Relaxed surfaces of PbGeTe2 (R3m)

Miller indices refer to the conventional cell with roughly a = 8.8 Å, c = 21.9 Å. A slab's termination, or an adsorbate's site, needn't be the most stable one. Unless it was free, the lattice is the bulk crystal's, which may come from another functional.

A (01-12) slab (8 Ge, 8 Pb and 16 Te atoms), relaxed in r2SCAN+rVV10 with the first 16 atoms held:
32
Lattice="8.7641 0 0 0 8.9342 0 0 0 24.0666" pbc="T T F"
Ge 0 0.033 10.293
Pb 4.382 0.16 10.375
Ge 0 4.566 10.392
Pb 4.382 4.648 10.394
Te 2.054 7.025 10.397
Te 6.71 7.025 10.397
Te 2.057 2.578 10.601
Te 6.707 2.578 10.601
Te 0 0.561 13.538
Ge 2.153 2.455 13.465
Ge 6.611 2.455 13.465
Te 0 4.721 13.515
Pb 2.187 6.941 13.508
Pb 6.577 6.941 13.508
Te 4.382 0.562 13.726
Te 4.382 4.741 13.72
Te 4.382 0.212 7.284
Te 4.382 4.994 7.305
Te 0 0.186 7.472
Pb 2.193 2.329 7.528
Pb 6.571 2.329 7.528
Te 0 4.945 7.5
Ge 2.166 6.771 7.623
Ge 6.598 6.771 7.623
Te 2.303 2.642 16.427
Te 6.461 2.642 16.427
Ge 4.382 0.084 16.475
Ge 4.382 4.475 16.452
Pb 0 0.209 16.593
Pb 0 4.655 16.559
Te 2.327 7.138 16.635
Te 6.437 7.138 16.635

A (11-20) slab (12 Ge, 12 Pb and 24 Te atoms), relaxed in r2SCAN+rVV10 with the first 24 atoms held:
48
Lattice="8.9342 0 0 0.3368 12.5106 0 0 0 27.8344" pbc="T T F"
Te 7.025 6.267 11.589
Te 2.578 6.47 11.592
Pb 2.306 3.122 11.73
Ge 2.455 9.335 11.688
Pb 6.941 9.377 11.722
Ge 6.753 3.079 11.764
Te 2.389 0.011 11.863
Te 6.877 0.215 11.86
Ge 8.865 0.006 13.917
Te 0.085 3.129 13.917
Te 4.859 3.151 13.917
Pb 9.094 6.244 13.917
Pb 4.648 6.264 13.917
Te 0.562 9.596 13.917
Te 4.741 9.589 13.917
Ge 4.669 12.418 13.917
Te 2.389 0.011 15.972
Te 6.877 0.215 15.974
Pb 2.306 3.122 16.104
Ge 6.753 3.079 16.07
Ge 2.455 9.335 16.147
Pb 6.941 9.377 16.112
Te 7.025 6.267 16.245
Te 2.578 6.47 16.242
Te 6.846 0.29 7.313
Te 7.003 6.28 7.469
Pb 7.106 9.319 7.6
Ge 6.913 3.004 7.768
Te 0.113 3.321 9.48
Ge 8.883 6.12 9.483
Ge 5.116 6.196 9.541
Te 0.517 9.399 9.528
Te 4.77 9.454 9.492
Pb 9.253 12.463 9.531
Te 4.876 3.374 9.601
Pb 5.064 12.497 9.587
Te 4.876 3.374 18.234
Pb 5.064 12.497 18.248
Ge 5.116 6.196 18.293
Te 0.517 9.399 18.306
Te 4.77 9.454 18.342
Pb 9.253 12.463 18.303
Te 0.113 3.321 18.354
Ge 8.883 6.12 18.351
Ge 6.913 3.004 20.066
Pb 7.106 9.319 20.235
Te 7.003 6.28 20.365
Te 6.846 0.29 20.522

A (01-12) slab (8 Ge, 8 Pb and 16 Te atoms), relaxed in r2SCAN+rVV10 with the first 16 atoms held:
32
Lattice="8.7641 0 0 0 8.9342 0 0 0 24.1085" pbc="T T F"
Ge 2.153 2.455 10.382
Ge 6.611 2.455 10.382
Te 0 4.721 10.431
Pb 2.187 6.941 10.425
Pb 6.577 6.941 10.425
Te 0 0.561 10.454
Te 4.382 0.562 10.643
Te 4.382 4.741 10.637
Ge 4.382 4.669 13.465
Pb 0 4.796 13.547
Pb 0 0.349 13.567
Ge 4.382 0.268 13.564
Te 2.328 2.726 13.569
Te 6.436 2.726 13.569
Te 2.325 7.214 13.773
Te 6.439 7.214 13.773
Te 2.042 7.162 7.336
Te 6.722 7.162 7.336
Te 2.063 2.66 7.527
Te 6.701 2.66 7.527
Pb 4.382 0.233 7.574
Pb 4.382 4.684 7.578
Ge 0 0.104 7.654
Ge 0 4.54 7.668
Te 4.382 0.362 16.481
Te 4.382 5.082 16.469
Ge 2.246 6.909 16.506
Ge 6.518 6.909 16.506
Pb 2.185 2.47 16.625
Pb 6.579 2.47 16.625
Te 0 0.373 16.707
Te 0 5.132 16.66

A (01-15) slab (12 Ge, 12 Pb and 24 Te atoms), relaxed in r2SCAN+rVV10 with the first 16 atoms held:
48
Lattice="8.7641 0 0 4.3821 14.6368 0 0 0 24.9053" pbc="T T F"
Te 4.382 1.775 11.028
Te 8.764 1.706 11.223
Te 6.439 9.16 11.297
Te 11.089 9.16 11.297
Pb 2.195 3.785 11.971
Pb 6.569 3.785 11.971
Ge 4.382 11.047 11.958
Pb 8.764 11.12 11.994
Te 6.436 13.268 13.013
Te 11.092 13.268 13.013
Te 4.382 6.081 13.089
Te 8.764 6.002 13.26
Ge 8.764 0.431 13.749
Ge 6.535 7.825 13.833
Ge 10.993 7.825 13.833
Pb 4.382 0.511 13.877
Te 8.764 8.266 7.228
Te 4.382 8.065 7.396
Te 2.296 0.794 7.495
Te 6.468 0.794 7.495
Pb 6.536 10.005 8.242
Pb 10.992 10.005 8.242
Ge 4.382 2.437 8.307
Pb 8.764 2.656 8.263
Te 2.303 5.076 9.21
Te 6.461 5.076 9.21
Te 8.764 12.523 9.287
Te 4.382 12.476 9.494
Ge 4.382 6.817 9.823
Pb 8.764 6.955 9.922
Ge 6.606 14.215 9.932
Ge 10.923 14.215 9.932
Te 4.382 9.894 14.894
Te 8.764 9.843 15.026
Te 2.055 2.675 15.103
Te 6.709 2.675 15.103
Ge 8.764 4.63 15.661
Pb 6.551 11.952 15.723
Pb 10.977 11.952 15.723
Pb 4.382 4.692 15.778
Te 2.061 6.774 16.91
Te 6.703 6.774 16.91
Te 4.382 14.23 16.986
Te 8.764 14.303 17.063
Ge 8.764 8.515 17.434
Ge 2.128 1.324 17.495
Ge 6.637 1.324 17.495
Pb 4.382 8.603 17.598
